Relaxed structures from a DFT study of Zn on Ga's site at the Ga core of the 30° Shockley partial in GaAs (F-43m)

They can include metastable forms and reference structures, such as a clean host or a free molecule. Learned potentials proposed many of the starting structures, and made any amorphous part.

The defect in the perfect supercell (As288Ga287Zn, charge +1), relaxed in r2SCAN:
576
Lattice="20.8284 -19.6372 0 20.8284 19.6372 0 0 0 16.0337" pbc="T T T"
As 20.829 -17.182 -0.001
Ga 23.142 -16.365 0.001
As 16.201 -13.907 0
As 23.142 -13.91 0.001
Ga 18.515 -13.091 0.001
Ga 25.455 -13.092 0.001
As 11.572 -10.636 0
As 18.514 -10.635 0
As 25.455 -10.638 0.001
Ga 13.886 -9.819 0.001
Ga 20.828 -9.819 0.001
Ga 27.768 -9.819 -0.001
As 13.886 -7.361 0
As 20.828 -7.362 0.001
As 27.766 -7.364 0.005
Ga 9.257 -6.546 0
Ga 16.2 -6.545 0.001
Ga 23.143 -6.547 0.001
As 9.258 -4.089 -0.001
As 16.201 -4.088 0
As 23.146 -4.091 0
Ga 4.628 -3.273 0
Ga 11.572 -3.271 0
Ga 18.516 -3.272 0.001
Ga 25.462 -3.278 0
As 4.63 -0.817 -0.001
As 11.572 -0.814 -0.001
As 18.516 -0.815 -0.001
As 25.461 -0.821 0
As 32.402 -0.817 0.003
Ga -0.001 -0.002 0
Ga 6.943 0.001 0
Ga 13.886 0.004 0
Ga 20.831 0 0.001
Ga 27.777 -0.006 -0.001
As 6.944 2.457 0
As 13.887 2.461 -0.001
As 20.83 2.457 -0.001
As 27.774 2.452 -0.001
As 34.717 2.456 0
Ga 9.257 3.277 0.001
Ga 16.2 3.278 0
Ga 23.145 3.272 0
Ga 30.087 3.269 0
Ga 37.029 3.272 0
As 9.259 5.732 0
As 23.144 5.728 -0.001
As 30.087 5.727 0
Ga 25.458 6.544 0
Ga 32.4 6.543 0.001
Ga 11.571 6.56 0
Ga 18.513 6.551 0
As 25.458 9.001 -0.001
Ga 20.826 9.821 0
Ga 27.771 9.817 0
Ga 13.891 9.85 0.011
As 27.773 12.274 -0.001
Ga 16.176 13.075 0.012
Ga 23.141 13.091 -0.001
Ga 19.671 -16.365 2.004
As 19.671 -13.909 2.004
As 26.615 -13.908 2.004
Ga 15.043 -13.092 2.005
Ga 21.985 -13.092 2.005
As 15.043 -10.635 2.004
As 21.985 -10.636 2.005
As 28.932 -10.633 2.003
Ga 10.414 -9.82 2.005
Ga 17.357 -9.818 2.005
Ga 24.299 -9.82 2.006
As 10.415 -7.363 2.003
As 17.357 -7.361 2.004
As 24.297 -7.364 2.007
As 31.251 -7.358 1.995
Ga 26.611 -6.55 2.006
Ga 33.582 -6.566 1.986
Ga 12.729 -6.545 2.005
Ga 19.672 -6.545 2.006
As 5.787 -4.09 2.003
As 12.73 -4.088 2.004
As 19.673 -4.089 2.004
As 26.619 -4.093 2.004
As 33.558 -4.099 1.994
Ga 8.1 -3.272 2.004
Ga 15.043 -3.271 2.005
Ga 21.989 -3.274 2.005
Ga 28.938 -3.283 1.996
Ga 35.869 -3.283 1.996
As 1.159 -0.817 2.003
As 8.101 -0.816 2.004
As 15.044 -0.814 2.003
As 21.988 -0.818 2.004
As 28.933 -0.823 2.003
As 35.873 -0.821 2.001
Ga 3.471 0 2.004
Ga 10.414 0.002 2.005
Ga 17.358 0.002 2.004
Ga 24.304 -0.003 2.004
Ga 31.246 -0.003 2.004
Ga 38.184 -0.004 2.002
As 3.473 2.456 2.004
As 10.415 2.458 2.004
As 17.358 2.458 2.003
As 24.302 2.454 2.004
As 31.245 2.456 2.005
As 38.187 2.455 2.003
Ga 5.786 3.274 2.005
Ga 12.728 3.278 2.004
Ga 19.673 3.275 2.004
Ga 26.617 3.269 2.004
Ga 33.558 3.27 2.005
As 12.729 5.734 2.002
As 19.672 5.73 2.003
As 26.616 5.726 2.003
As 33.558 5.728 2.004
Ga 8.1 6.549 2.004
Ga 15.045 6.547 2.007
Ga 21.986 6.547 2.004
Ga 28.929 6.543 2.005
As 15.046 8.998 2.005
As 21.987 9.002 2.002
As 28.929 9 2.003
Ga 10.419 9.825 1.998
Ga 17.356 9.822 2.006
Ga 24.3 9.818 2.004
As 17.368 12.276 2.005
As 24.301 12.274 2.002
Ga 19.675 13.09 2.007
Ga 26.614 13.091 2.004
As 19.672 15.547 2.001
Ga 21.984 16.364 2.003
As 20.829 -17.182 4.008
Ga 23.143 -16.364 4.009
As 16.201 -13.909 4.008
As 23.144 -13.908 4.009
Ga 18.514 -13.092 4.009
Ga 25.458 -13.091 4.009
As 11.572 -10.636 4.008
As 18.514 -10.635 4.009
As 25.459 -10.635 4.009
Ga 13.886 -9.819 4.009
Ga 20.828 -9.819 4.01
Ga 27.774 -9.819 4.008
As 13.886 -7.362 4.008
As 20.828 -7.362 4.01
As 27.775 -7.363 4.008
Ga 30.094 -6.553 4.001
Ga 9.257 -6.546 4.008
Ga 16.2 -6.545 4.009
Ga 23.142 -6.547 4.011
As 9.258 -4.089 4.008
As 16.201 -4.088 4.008
As 23.146 -4.091 4.009
As 30.091 -4.094 4.006
As 37.029 -4.092 4.005
Ga 4.628 -3.272 4.008
Ga 11.571 -3.272 4.009
Ga 18.516 -3.272 4.009
Ga 25.462 -3.277 4.008
Ga 32.408 -3.283 3.999
As 4.63 -0.817 4.008
As 11.572 -0.815 4.008
As 18.516 -0.816 4.008
As 25.46 -0.82 4.008
As 32.403 -0.822 4.006
As 39.344 -0.818 4.007
Ga -0.001 -0.001 4.008
Ga 6.943 0.001 4.009
Ga 13.886 0.003 4.009
Ga 20.831 0 4.009
Ga 27.776 -0.006 4.008
Ga 34.716 -0.006 4.006
As 6.944 2.457 4.008
As 13.887 2.459 4.008
As 20.83 2.456 4.008
As 27.774 2.452 4.008
As 34.716 2.453 4.008
Ga 9.257 3.276 4.009
Ga 16.202 3.273 4.01
Ga 23.145 3.272 4.009
Ga 30.087 3.27 4.01
Ga 37.029 3.271 4.008
As 9.259 5.732 4.008
As 16.203 5.728 4.009
As 23.145 5.728 4.007
As 30.087 5.728 4.008
Ga 18.516 6.547 4.009
Ga 25.458 6.544 4.009
Ga 32.4 6.544 4.009
Ga 11.573 6.551 4.008
As 11.574 9.006 4.006
As 18.518 9.002 4.008
As 25.459 9 4.007
Ga 13.891 9.821 4.008
Ga 20.83 9.819 4.009
Ga 27.771 9.818 4.008
As 13.888 12.276 4.011
As 20.836 12.274 4.009
As 27.773 12.274 4.007
Ga 16.202 13.087 4.007
Ga 23.147 13.092 4.009
As 23.144 15.547 4.007
Ga 18.513 16.361 4.006
Ga 19.672 -16.365 6.013
As 19.672 -13.908 6.013
As 26.616 -13.907 6.013
Ga 15.043 -13.093 6.013
Ga 21.986 -13.091 6.013
As 15.043 -10.635 6.013
As 21.987 -10.635 6.013
As 28.932 -10.634 6.013
Ga 10.414 -9.819 6.013
Ga 17.357 -9.818 6.013
Ga 24.301 -9.819 6.014
As 10.415 -7.362 6.012
As 17.356 -7.361 6.013
As 24.302 -7.363 6.013
As 31.246 -7.361 6.012
Ga 33.563 -6.55 6.012
Ga 12.728 -6.545 6.013
Ga 19.67 -6.545 6.014
Ga 26.619 -6.549 6.014
As 5.787 -4.09 6.012
As 12.729 -4.088 6.012
As 19.673 -4.088 6.013
As 26.619 -4.092 6.013
As 33.559 -4.092 6.011
Ga 8.1 -3.272 6.013
Ga 15.043 -3.271 6.013
Ga 21.988 -3.273 6.014
Ga 28.936 -3.281 6.013
Ga 35.873 -3.28 6.012
As 1.159 -0.817 6.012
As 8.101 -0.816 6.012
As 15.044 -0.814 6.012
As 21.988 -0.817 6.012
As 28.933 -0.822 6.012
As 35.873 -0.82 6.011
Ga 3.471 0.001 6.013
Ga 10.414 0.003 6.013
Ga 17.359 0 6.013
Ga 24.303 -0.002 6.013
Ga 31.247 -0.008 6.012
Ga 38.185 -0.003 6.012
As 3.473 2.456 6.012
As 10.416 2.458 6.013
As 17.36 2.456 6.013
As 24.302 2.454 6.012
As 31.245 2.452 6.012
As 38.187 2.455 6.012
Ga 5.786 3.275 6.013
Ga 12.729 3.277 6.013
Ga 19.674 3.273 6.013
Ga 26.616 3.269 6.013
Ga 33.558 3.269 6.013
As 12.73 5.732 6.013
As 19.674 5.729 6.012
As 26.616 5.726 6.012
As 33.558 5.727 6.012
Ga 8.101 6.548 6.013
Ga 15.045 6.548 6.013
Ga 21.988 6.546 6.013
Ga 28.928 6.544 6.013
As 15.046 9.002 6.013
As 21.989 9.001 6.012
As 28.929 9.001 6.012
Ga 10.419 9.82 6.013
Ga 17.359 9.819 6.013
Ga 24.302 9.818 6.013
As 17.362 12.275 6.011
As 24.306 12.274 6.011
Ga 19.674 13.091 6.012
Ga 26.617 13.091 6.013
As 19.673 15.547 6.011
Ga 21.985 16.364 6.012
As 20.83 -17.181 8.016
Ga 23.143 -16.364 8.017
As 16.201 -13.909 8.016
As 23.144 -13.908 8.017
Ga 18.514 -13.091 8.017
Ga 25.458 -13.09 8.018
As 11.572 -10.635 8.016
As 18.514 -10.635 8.017
As 25.459 -10.635 8.017
Ga 13.886 -9.819 8.017
Ga 20.828 -9.818 8.017
Ga 27.774 -9.818 8.02
As 13.886 -7.361 8.017
As 20.828 -7.362 8.016
As 27.775 -7.363 8.018
Ga 30.094 -6.552 8.025
Ga 9.258 -6.546 8.017
Ga 16.2 -6.544 8.018
Ga 23.142 -6.547 8.017
As 9.258 -4.089 8.016
As 16.201 -4.087 8.017
As 23.146 -4.09 8.017
As 30.091 -4.093 8.018
As 37.029 -4.091 8.018
Ga 4.629 -3.272 8.017
Ga 11.571 -3.271 8.017
Ga 18.516 -3.272 8.018
Ga 25.462 -3.276 8.019
Ga 32.408 -3.283 8.025
As 4.63 -0.816 8.016
As 11.572 -0.815 8.017
As 18.516 -0.816 8.017
As 25.46 -0.82 8.017
As 32.403 -0.822 8.017
As 39.344 -0.818 8.016
Ga 0 -0.001 8.017
Ga 6.943 0.002 8.017
Ga 13.886 0.003 8.017
Ga 20.831 0 8.018
Ga 27.776 -0.006 8.018
Ga 34.716 -0.006 8.018
As 6.944 2.457 8.017
As 13.887 2.46 8.017
As 20.831 2.456 8.017
As 27.774 2.452 8.016
As 34.716 2.454 8.016
Ga 9.257 3.276 8.017
Ga 16.201 3.274 8.017
Ga 23.145 3.272 8.018
Ga 30.087 3.27 8.016
Ga 37.029 3.271 8.017
As 9.259 5.732 8.018
As 16.203 5.729 8.016
As 23.145 5.728 8.017
As 30.087 5.728 8.016
Ga 18.516 6.547 8.017
Ga 25.458 6.544 8.017
Ga 32.4 6.544 8.017
Ga 11.573 6.551 8.018
As 11.574 9.006 8.02
As 18.518 9.002 8.016
As 25.459 9 8.017
Ga 13.89 9.821 8.019
Ga 20.83 9.819 8.016
Ga 27.772 9.818 8.017
As 13.888 12.277 8.012
As 20.836 12.275 8.014
As 27.773 12.274 8.017
Ga 16.202 13.087 8.018
Ga 23.147 13.092 8.015
As 23.145 15.547 8.016
Ga 18.513 16.361 8.017
Ga 19.671 -16.365 10.021
As 19.672 -13.908 10.021
As 26.616 -13.907 10.021
Ga 15.043 -13.092 10.021
Ga 21.985 -13.091 10.021
As 15.043 -10.634 10.021
As 21.985 -10.636 10.021
As 28.932 -10.633 10.023
Ga 10.414 -9.82 10.021
Ga 17.357 -9.818 10.021
Ga 24.299 -9.819 10.022
As 10.416 -7.362 10.021
As 17.357 -7.361 10.021
As 24.297 -7.364 10.019
As 31.251 -7.357 10.03
Ga 33.581 -6.565 10.038
Ga 12.729 -6.545 10.022
Ga 19.672 -6.545 10.022
Ga 26.611 -6.55 10.021
As 5.787 -4.09 10.02
As 12.73 -4.088 10.021
As 19.674 -4.089 10.021
As 26.619 -4.092 10.021
As 33.558 -4.098 10.029
Ga 8.1 -3.272 10.021
Ga 15.044 -3.271 10.022
Ga 21.989 -3.274 10.022
Ga 28.938 -3.283 10.03
Ga 35.869 -3.282 10.028
As 1.159 -0.817 10.02
As 8.101 -0.816 10.02
As 15.044 -0.814 10.021
As 21.989 -0.817 10.021
As 28.933 -0.822 10.021
As 35.873 -0.821 10.021
Ga 3.472 0.001 10.021
Ga 10.414 0.002 10.021
Ga 17.359 0.003 10.022
Ga 24.304 -0.003 10.023
Ga 31.246 -0.002 10.02
Ga 38.184 -0.003 10.022
As 3.473 2.456 10.021
As 10.415 2.459 10.021
As 17.359 2.459 10.022
As 24.303 2.454 10.021
As 31.244 2.457 10.019
As 38.187 2.455 10.02
Ga 5.786 3.275 10.021
Ga 12.728 3.278 10.022
Ga 19.673 3.275 10.022
Ga 26.617 3.269 10.022
Ga 33.558 3.271 10.021
As 12.729 5.734 10.023
As 19.673 5.731 10.021
As 26.616 5.726 10.021
As 33.558 5.729 10.02
Ga 8.101 6.55 10.023
Ga 15.044 6.548 10.02
Ga 21.987 6.547 10.022
Ga 28.929 6.543 10.021
As 15.046 9 10.021
As 21.987 9.002 10.021
As 28.93 9.001 10.021
Ga 10.419 9.825 10.029
Ga 17.356 9.822 10.02
Ga 24.3 9.819 10.021
As 17.368 12.277 10.017
As 24.302 12.274 10.021
Ga 19.675 13.091 10.017
Ga 26.614 13.091 10.021
As 19.673 15.547 10.021
Ga 21.984 16.364 10.021
As 20.829 -17.182 12.025
Ga 23.142 -16.365 12.025
As 16.201 -13.907 12.025
As 23.142 -13.909 12.025
Ga 18.515 -13.091 12.025
Ga 25.455 -13.092 12.026
As 11.572 -10.636 12.025
As 18.514 -10.634 12.025
As 25.455 -10.637 12.025
Ga 13.886 -9.819 12.026
Ga 20.829 -9.818 12.026
Ga 27.768 -9.819 12.028
As 13.887 -7.361 12.025
As 20.828 -7.362 12.025
As 27.766 -7.364 12.021
Ga 9.257 -6.546 12.026
Ga 16.201 -6.545 12.026
Ga 23.143 -6.547 12.027
As 9.258 -4.089 12.025
As 16.201 -4.087 12.025
As 23.146 -4.091 12.025
As 30.098 -4.099 12.027
As 37.025 -4.096 12.031
Ga 4.628 -3.273 12.025
Ga 11.572 -3.271 12.026
Ga 18.516 -3.272 12.026
Ga 25.463 -3.278 12.027
As 4.63 -0.817 12.024
As 11.573 -0.814 12.025
As 18.517 -0.815 12.025
As 25.462 -0.82 12.025
As 32.401 -0.815 12.02
As 39.344 -0.818 12.025
Ga -0.001 -0.001 12.025
Ga 6.943 0.001 12.025
Ga 13.886 0.004 12.026
Ga 20.831 0.001 12.026
Ga 27.777 -0.006 12.027
Ga 34.715 -0.003 12.027
As 6.944 2.457 12.025
As 13.887 2.461 12.026
As 20.831 2.457 12.025
As 27.774 2.452 12.025
As 34.717 2.457 12.024
Ga 9.257 3.277 12.026
Ga 16.2 3.279 12.027
Ga 23.145 3.272 12.026
Ga 30.088 3.269 12.025
Ga 37.03 3.272 12.025
As 9.259 5.732 12.026
As 16.2 5.735 12.027
As 23.144 5.728 12.025
As 30.087 5.728 12.025
Ga 25.458 6.545 12.026
Ga 32.401 6.544 12.025
Ga 11.571 6.561 12.027
Ga 18.513 6.551 12.026
As 11.576 9.014 12.033
As 18.513 9.006 12.026
As 25.458 9.001 12.025
Ga 20.826 9.821 12.025
Ga 27.771 9.818 12.025
Ga 13.89 9.851 12.017
As 13.879 12.287 12.041
As 20.829 12.276 12.025
As 27.773 12.274 12.025
Ga 16.176 13.075 12.013
Ga 23.141 13.091 12.025
As 23.144 15.547 12.024
Ga 18.505 16.359 12.026
Ga 30.087 -6.566 12.052
Ga 32.418 -3.278 12.051
Ga 19.673 -16.363 14.03
As 19.673 -13.906 14.029
As 26.611 -13.912 14.03
Ga 15.043 -13.092 14.03
Ga 21.986 -13.091 14.03
As 15.043 -10.635 14.029
As 21.985 -10.635 14.03
As 28.924 -10.642 14.03
Ga 10.414 -9.82 14.03
Ga 17.358 -9.818 14.03
Ga 24.299 -9.819 14.031
Ga 31.226 -9.792 14.031
As 10.415 -7.362 14.029
As 17.357 -7.361 14.029
As 24.299 -7.364 14.03
As 31.258 -7.356 14.028
Ga 26.615 -6.552 14.031
Zn 33.553 -6.552 14.03
Ga 12.729 -6.545 14.03
Ga 19.672 -6.546 14.031
As 5.787 -4.09 14.028
As 12.73 -4.088 14.029
As 19.674 -4.089 14.029
As 26.621 -4.094 14.03
As 33.562 -4.109 14.027
Ga 8.1 -3.272 14.03
Ga 15.044 -3.271 14.03
Ga 21.989 -3.274 14.031
Ga 28.94 -3.285 14.03
Ga 35.843 -3.273 14.029
As 1.158 -0.818 14.028
As 8.101 -0.815 14.029
As 15.044 -0.814 14.029
As 21.989 -0.817 14.029
As 28.934 -0.824 14.029
As 35.879 -0.811 14.028
Ga 3.47 -0.001 14.029
Ga 10.414 0.003 14.03
Ga 17.359 0.002 14.03
Ga 24.304 -0.003 14.03
Ga 31.249 -0.006 14.029
Ga 38.187 0.003 14.029
As 3.471 2.454 14.029
As 10.416 2.46 14.029
As 17.359 2.459 14.029
As 24.302 2.454 14.029
As 31.245 2.454 14.029
As 38.189 2.46 14.029
Ga 5.784 3.271 14.03
Ga 12.728 3.281 14.03
Ga 19.673 3.276 14.03
Ga 26.617 3.269 14.03
Ga 33.558 3.27 14.03
As 12.729 5.737 14.03
As 19.672 5.731 14.029
As 26.616 5.726 14.029
As 33.558 5.729 14.029
Ga 8.095 6.545 14.031
Ga 21.986 6.547 14.03
Ga 28.929 6.543 14.03
Ga 15.041 6.562 14.03
As 15.036 9.016 14.03
As 21.986 9.003 14.028
As 28.93 9.001 14.029
Ga 17.348 9.828 14.03
Ga 24.299 9.819 14.03
As 17.348 12.282 14.028
As 24.301 12.274 14.028
Ga 19.659 13.09 14.029
Ga 26.614 13.091 14.029
As 19.671 15.547 14.028
Ga 21.982 16.363 14.029
Ga 30.087 -6.568 16.008
As 30.098 -4.1 16.031
As 37.025 -4.097 16.025
Ga 32.418 -3.28 16.007
As 39.344 -0.819 16.032
Ga 34.715 -0.004 16.031
As 16.2 5.734 16.032
As 11.576 9.014 16.026
As 18.513 9.006 16.032
As 13.879 12.286 16.014
As 20.828 12.276 16.031
As 23.143 15.547 16.032
Ga 18.504 16.359 16.031
